Relaxed structures from a DFT study of the aqueous oxidation of the Si-Si bond of Si(SiH3)(CH3)(OH)-SiH3 (a cluster model of silicon with carbon) by peracetic acid; 3 further explicit waters, multistep oxidation

They can include metastable forms and fragments. Learned potentials proposed many of the starting structures.

The reactants' complex (3 C, 20 H, 7 O and 3 Si atoms, singlet), relaxed in B3LYP-D4 in a continuum of water:
33
pbc="F F F"
C 3.06 -0.428 -0.453
Si 1.293 -0.513 -1.042
O 0.338 -0.545 0.347
Si 0.871 -2.494 -2.245
Si 0.716 1.369 -2.336
O 0.312 1.326 2.201
O 0.116 2.467 1.361
C -1.186 2.726 1.089
C -1.306 3.954 0.24
O -2.103 2.034 1.479
O -2.272 -0.596 0.258
O -2.401 -2.715 1.993
O 0.361 -2.749 2.056
H 3.219 0.478 0.154
H 3.308 -1.31 0.158
H 3.749 -0.395 -1.312
H -0.666 -0.585 0.235
H -0.557 -2.571 -2.655
H 1.174 -3.688 -1.407
H 1.708 -2.563 -3.474
H 1.208 2.63 -1.717
H -0.762 1.471 -2.478
H 1.304 1.262 -3.699
H 0.395 0.584 1.524
H -1.67 3.643 -0.752
H -2.06 4.617 0.689
H -0.349 4.478 0.132
H -2.435 -1.319 0.915
H -2.421 0.237 0.742
H -2.726 -2.511 2.883
H 0.734 -3.506 1.578
H -1.42 -2.802 2.09
H 0.47 -1.986 1.444

The products' complex (3 C, 20 H, 7 O and 3 Si atoms, singlet), relaxed in B3LYP-D4 in a continuum of water:
33
pbc="F F F"
C 2.499 0.749 1.243
Si 1.606 0.747 -0.376
O 1.648 -0.805 -0.959
Si 2.537 2.202 -1.978
Si -1.311 1.884 -0.779
O 0.032 1.188 -0.134
O -0.516 -1.118 2.378
C -1.64 -0.494 2.096
C -2.007 0.568 3.09
O -2.322 -0.743 1.1
O -1.829 -2.432 -0.987
O -0.152 -1.325 -2.86
O 0.431 -2.746 0.593
H 3.543 0.423 1.109
H 2.507 1.76 1.68
H 2.006 0.066 1.953
H 0.99 -2.116 0.08
H 3.973 1.882 -2.209
H 2.45 3.624 -1.545
H 1.827 2.079 -3.281
H -2.098 0.892 -1.546
H -0.904 2.983 -1.691
H -2.131 2.437 0.322
H -0.327 -2.915 -0.007
H -3.038 0.907 2.932
H -1.32 1.419 2.953
H -1.873 0.196 4.116
H -2.071 -1.821 -0.248
H -0.825 -1.748 -2.274
H 1.064 -1.005 -1.744
H 0.088 -2.004 -3.508
H -2.621 -2.957 -1.178
H -0.217 -1.779 1.658

An intermediate (3 C, 20 H, 7 O and 3 Si atoms, singlet), relaxed in B3LYP-D4 in a continuum of water:
33
pbc="F F F"
C 0.121 -0.153 -2.428
Si -0.085 -0.191 -0.562
O -0.096 2.106 -0.807
Si 1.829 0.184 0.754
Si -2.242 0.075 0.358
O -0.286 -1.948 -0.247
O 0.816 -2.73 -0.774
C 1.451 -3.446 0.178
C 2.584 -4.226 -0.424
O 1.141 -3.432 1.35
O -0.746 1.575 3.569
O -0.098 3.388 1.588
O -2.31 2.71 -2.329
H 0.252 -1.172 -2.821
H 0.994 0.452 -2.716
H -0.767 0.29 -2.904
H -0.884 2.384 -1.334
H 1.488 0.071 2.199
H 2.456 1.513 0.534
H 2.862 -0.851 0.474
H -2.525 1.459 0.81
H -3.253 -0.278 -0.679
H -2.456 -0.834 1.516
H -1.691 1.365 3.623
H 3.526 -3.793 -0.052
H 2.522 -5.266 -0.07
H 2.574 -4.194 -1.52
H -0.366 2.752 2.295
H -0.318 0.725 3.378
H -0.743 4.109 1.642
H -0.144 2.607 0.047
H -2.495 1.917 -2.857
H -3.11 2.835 -1.794

An intermediate (3 C, 20 H, 7 O and 3 Si atoms, singlet), relaxed in B3LYP-D4 in a continuum of water:
33
pbc="F F F"
C 1.411 -1.419 -2.013
Si 0.331 0.085 -1.68
O 1.082 1.392 -0.86
Si 0.603 1.095 -3.922
Si -2.013 -0.054 -2.06
O -0.227 -0.525 0.066
O 0.881 -0.697 1.019
C 0.601 -1.553 2.006
C 1.773 -1.712 2.931
O -0.476 -2.112 2.139
O -2.025 -0.197 3.65
O 0.134 2.8 1.25
O -1.71 1.056 1.416
H 0.981 -1.995 -2.849
H 2.423 -1.106 -2.32
H 1.501 -2.087 -1.143
H 1.581 1.994 -1.431
H 1.938 1.749 -4.145
H 0.487 0.094 -5.031
H -0.386 2.164 -4.281
H -2.199 -0.589 -3.441
H -2.585 1.324 -2.063
H -2.881 -0.871 -1.162
H -1.654 -1.056 3.369
H 2.643 -1.129 2.607
H 1.461 -1.394 3.938
H 2.032 -2.781 2.978
H -1.869 0.631 2.331
H -2.949 -0.378 3.883
H 0.778 2.766 1.975
H 0.557 2.311 0.494
H -1.035 1.828 1.495
H -1.188 0.365 0.854

A reactant or product on its own (1 C, 10 H, 2 O and 3 Si atoms, singlet), relaxed in B3LYP-D4 in a continuum of water:
16
pbc="F F F"
C 0.425 -0.254 -2.272
Si -0.07 -0.503 -0.508
O -0.316 -2.137 -0.329
Si -2.004 0.678 0.132
O 1.169 -0.02 0.468
Si 1.679 0.502 1.941
H -0.383 -0.574 -2.95
H 0.642 0.807 -2.469
H 1.328 -0.844 -2.503
H -0.657 -2.468 0.516
H -3.135 0.382 -0.789
H -1.761 2.146 0.111
H -2.423 0.302 1.511
H 2.766 1.489 1.742
H 0.553 1.139 2.669
H 2.188 -0.645 2.73
